Relaxed crystal structures

Na2Ti2Si2O9 (Pbcn), relaxed in r2SCAN:
{"group": "Pbcn", "cell": {"a": 8.691, "b": 5.229, "c": 14.486}, "sites": [["Na", "8d", 0.062, 0.1416, 0.1538], ["Ti", "8d", 0.1515, 0.3686, 0.8304], ["Si", "8d", 0.1579, 0.298, 0.527], ["O", "4c", 0, 0.505, 0.25], ["O", "8d", 0.0079, 0.2562, 0.927], ["O", "8d", 0.1659, 0.2984, 0.4157], ["O", "8d", 0.1817, 0.0575, 0.7764], ["O", "8d", 0.2343, 0.437, 0.0676]]}

Na6MgTi3Si2O8(PO4)4 (P1), relaxed in r2SCAN:
{"group": "P1", "cell": {"a": 8.768, "b": 8.776, "c": 8.797, "alpha": 119.48, "beta": 119.99, "gamma": 90.4}, "sites": [["Na", "1a", 0, 0, 0], ["Na", "1a", 0.1192, 0.2544, 0.5057], ["Na", "1a", 0.2473, 0.5439, 0.0384], ["Na", "1a", 0.3649, 1.0021, 0.6203], ["Na", "1a", 0.6226, 0.7623, 0.5118], ["Na", "1a", 0.8711, 0.5246, 0.3622], ["Mg", "1a", 0.9798, 0.8258, 0.2179], ["Ti", "1a", 0.2682, 0.7032, 0.7949], ["Ti", "1a", 0.4763, 0.3225, 0.2142], ["Ti", "1a", 0.7751, 0.2082, 0.8035], ["Si", "1a", 0.0781, 0.0119, 0.7131], ["Si", "1a", 0.174, 0.5214, 0.3078], ["P", "1a", 0.3869, 0.0099, 0.2991], ["P", "1a", 0.578, 0.5039, 0.9959], ["P", "1a", 0.6694, 0.0273, 0.0172], ["P", "1a", 0.8755, 0.5262, 0.7214], ["O", "1a", 0.0492, 0.5123, 0.714], ["O", "1a", 0.0745, 0.0067, 0.5297], ["O", "1a", 0.102, 0.8274, 0.7189], ["O", "1a", 0.1698, 0.7007, 0.3048], ["O", "1a", 0.1824, 0.5361, 0.5045], ["O", "1a", 0.2206, 0.0318, 0.3115], ["O", "1a", 0.264, 0.1833, 0.9436], ["O", "1a", 0.3332, 0.8261, 0.0922], ["O", "1a", 0.3577, 0.479, 0.3162], ["O", "1a", 0.4033, 0.5297, 0.8494], ["O", "1a", 0.459, 0.1698, 0.2984], ["O", "1a", 0.4839, 0.8705, 0.8928], ["O", "1a", 0.5434, 0.0149, 0.4919], ["O", "1a", 0.545, 0.501, 0.1544], ["O", "1a", 0.5871, 0.3142, 0.8522], ["O", "1a", 0.6524, 0.2147, 0.1451], ["O", "1a", 0.6771, 0.0147, 0.8385], ["O", "1a", 0.7212, 0.5072, 0.5174], ["O", "1a", 0.7613, 0.6552, 0.1345], ["O", "1a", 0.824, 0.3606, 0.7294], ["O", "1a", 0.8436, 0.007, 0.1614], ["O", "1a", 0.8964, 0.0379, 0.7191], ["O", "1a", 0.9187, 0.7063, 0.9161], ["O", "1a", 0.9792, 0.3444, 0.0889]]}
